Relaxed point defects in Zn3MoN4 (Pmn21)

Each is one defect in a periodic cell, named by the atoms that it adds and removes. Nearby atoms may have rearranged, and its site needn't be the most stable one. Unless it was free, the lattice is the bulk crystal's, which may come from another functional.

Zn in place of one N atom (Mo8N31Zn25, charge +3), loosely relaxed in r2SCAN:
64
Lattice="6.4993 5.6224 -5.2961 6.4993 -5.6224 -5.2961 -6.4993 5.6224 -5.2961" pbc="T T T"
N 6.502 4.575 -14.044
Zn 4.859 3.668 -13.228
Zn 8.129 3.731 -13.213
Mo 3.272 6.577 -13.245
N 9.765 0.956 -11.401
N 3.274 6.576 -11.402
N 1.554 3.78 -11.258
N 6.527 0.784 -11.232
Zn 1.648 1.825 -11.241
N 4.978 3.75 -11.204
N 8.044 3.764 -11.206
N 1.555 9.397 -11.212
Zn 4.907 1.84 -10.605
Zn 8.142 1.849 -10.585
Mo 6.51 4.612 -10.555
Zn 3.274 4.674 -10.62
Zn 1.646 7.481 -10.599
Mo 0.022 10.265 -10.607
Zn 0.886 2.457 -8.924
N 0.099 4.451 -8.758
N 6.467 -0.911 -8.708
N 6.522 4.602 -8.71
N 3.199 -0.729 -8.574
N -1.635 1.821 -8.577
N 4.719 1.816 -8.572
N 8.229 1.81 -8.561
N 3.342 4.871 -8.596
N -1.66 7.398 -8.618
N 1.747 7.454 -8.574
N 9.795 -0.802 -8.536
Zn 8.143 -1.835 -8.051
Zn 4.85 -1.824 -7.956
Mo 3.193 0.991 -7.981
Mo 3.311 6.636 -7.956
Zn 6.508 0.972 -7.943
Zn -1.634 3.744 -7.906
Zn 4.886 3.746 -7.923
Zn 8.167 3.725 -7.94
Zn 0.04 6.599 -7.946
Zn -0.265 0.616 -7.764
Zn 1.786 4.274 -7.625
N 3.251 0.953 -6.17
N -3.153 6.512 -6.156
N 6.494 -4.832 -5.928
N 4.98 -1.818 -5.937
N 6.512 0.803 -5.906
N -1.516 3.783 -5.901
N 4.988 3.769 -5.921
N 0.014 0.773 -5.839
N 1.582 3.792 -5.78
Mo 6.511 -0.956 -5.356
Zn 4.881 -3.753 -5.324
Zn 3.244 -0.964 -5.333
Zn -1.61 1.873 -5.288
Zn 1.603 1.858 -5.286
Zn 4.891 1.864 -5.33
Zn -3.237 4.661 -5.317
Mo -0.009 4.682 -5.258
Zn 3.336 4.706 -5.244
N 3.285 -0.855 -3.318
N -1.673 1.899 -3.27
N 1.741 1.814 -3.239
Zn -0.02 0.895 -2.729
Mo 3.312 0.892 -2.719

Mo in place of one N atom (Mo9N31Zn24, charge +8, atomic moments summing to 0.8 μB), loosely relaxed in r2SCAN:
64
Lattice="6.4993 5.6224 -5.2961 6.4993 -5.6224 -5.2961 -6.4993 5.6224 -5.2961" pbc="T T T"
N 6.494 4.649 -14.089
Zn 4.849 3.895 -13.328
Zn 8.142 3.901 -13.33
Mo 3.275 6.52 -13.247
Zn 6.5 2.319 -12.031
N 3.258 6.479 -11.384
N 1.482 3.691 -11.253
N 4.979 3.671 -11.283
N 8.013 3.673 -11.283
N 1.54 9.415 -11.275
N 6.496 0.732 -10.885
Zn 1.709 7.547 -10.92
Zn 1.538 1.799 -10.562
Zn 3.236 4.608 -10.647
Mo 6.496 4.657 -10.605
Zn 4.519 1.878 -10.474
Zn 8.476 1.88 -10.473
Mo -0.009 6.318 -8.935
N 6.493 4.67 -8.783
N 3.256 -0.825 -8.638
N 9.736 -0.826 -8.637
Zn 6.497 1.101 -8.571
N -1.708 1.802 -8.565
N 1.699 1.8 -8.564
N 3.14 4.76 -8.624
N 4.722 1.863 -8.516
N 8.27 1.863 -8.516
N -1.454 7.369 -8.455
N 6.496 -1.012 -8.42
N 1.435 7.365 -8.446
Zn 4.65 -2.058 -8.097
Zn 8.342 -2.059 -8.097
Zn -0.006 0.909 -7.974
Mo 3.217 0.899 -7.951
Zn 4.88 3.793 -7.981
Zn 8.106 3.794 -7.982
Mo -3.211 6.481 -7.969
Mo 3.199 6.481 -7.97
Zn -1.834 3.575 -7.774
Zn 1.826 3.574 -7.775
Mo 6.497 -1.04 -6.416
N -3.336 6.495 -6.167
N 3.329 6.496 -6.168
N 3.231 0.856 -6.088
N 6.495 -4.846 -5.967
N 5.011 -1.93 -5.957
N -0.006 0.737 -5.961
N 4.95 3.793 -5.978
N -1.5 3.749 -5.841
N 1.493 3.747 -5.842
Zn 4.775 1.927 -5.613
N 6.495 0.707 -5.493
Mo 6.495 4.66 -5.352
Zn 4.954 -3.821 -5.268
Zn 3.257 -1.015 -5.35
Zn -1.602 1.765 -5.323
Zn 1.59 1.762 -5.322
Zn -3.269 4.642 -5.342
Zn 3.26 4.643 -5.341
Mo -0.003 4.584 -5.16
N 3.351 -0.863 -3.328
N -1.79 1.697 -3.319
N 1.776 1.695 -3.317
Zn -0.008 0.914 -2.671
